Relaxed structures: Im-3m Ra(100) on I4/mmm WSi2(001)

2 cells of Ra(100) on 5 of WSi2(001), with [011] along [120]; the film is strained by −2.5% and −2.5% in the plane and +2.0% along its normal. The learned potential PET-MAD placed the film on the substrate, for up to three pairs of terminations. DFT then relaxed up to 6 Å on each side of the interface, with the rest of the substrate held and the rest of the film rigid, and the same atoms of each slab alone.

The interface (Ra10Si30W15), relaxed in r2SCAN+rVV10:
55
Lattice="3.2036 6.4072 0 -6.4072 3.2036 0 0 0 38.4" pbc="T T F"
Si -1.596 1.6 7.472
Si -4.8 4.804 7.472
Si -1.596 4.804 7.472
Si 1.607 4.804 7.472
Si -1.596 8.007 7.472
W -6.405 3.203 8.749
W -3.201 3.203 8.749
W 0.003 3.203 8.749
W -3.201 6.407 8.749
W 0.003 6.407 8.749
Si -1.598 1.6 9.999
Si -4.802 4.804 9.999
Si -1.598 4.804 9.999
Si 1.605 4.804 9.999
Si -1.598 8.007 9.999
Si -6.406 3.203 11.304
Si -3.202 3.203 11.304
Si 0.001 3.203 11.304
Si -3.202 6.406 11.304
Si 0.001 6.406 11.304
W -1.602 1.602 12.594
W -4.805 4.805 12.594
W -1.602 4.805 12.594
W 1.602 4.805 12.594
W -1.602 8.009 12.594
Si -3.207 3.197 13.895
Si 0 3.204 13.906
Si -3.2 6.414 13.895
Si 0.012 6.407 13.889
Si 3.192 6.407 13.889
Si -1.601 1.602 15.242
Si -4.793 4.805 15.213
Si -1.614 4.806 15.213
Si 1.601 4.805 15.242
Si -1.602 8.009 15.205
W -6.399 3.208 16.419
W -0.007 6.403 16.419
W -3.223 3.175 16.463
W 0 3.204 16.535
W -3.185 6.436 16.463
Si -1.678 4.75 17.703
Si -4.73 4.86 17.704
Si -1.601 8.008 17.802
Si -1.669 1.394 17.905
Si 1.669 5.012 17.905
Ra -5.89 3.609 20.26
Ra -0.515 5.995 20.261
Ra -2.352 2.533 22.816
Ra -4.052 7.068 22.815
Ra -5.605 3.999 25.513
Ra -0.799 5.601 25.513
Ra -2.403 2.405 28.231
Ra -4.005 7.21 28.231
Ra -5.6 4.008 31.203
Ra -0.795 5.61 31.203

The strained slab of Im-3m Ra(100) alone (Ra10), relaxed in r2SCAN+rVV10:
10
Lattice="3.2036 6.4072 0 -6.4072 3.2036 0 0 0 25.6" pbc="T T F"
Ra -5.579 3.989 7.097
Ra -0.773 5.591 7.097
Ra -2.382 2.387 10.092
Ra -3.984 7.192 10.092
Ra -5.584 3.978 12.813
Ra -0.778 5.58 12.813
Ra -2.382 2.384 15.532
Ra -3.984 7.189 15.532
Ra -5.579 3.987 18.503
Ra -0.774 5.589 18.503
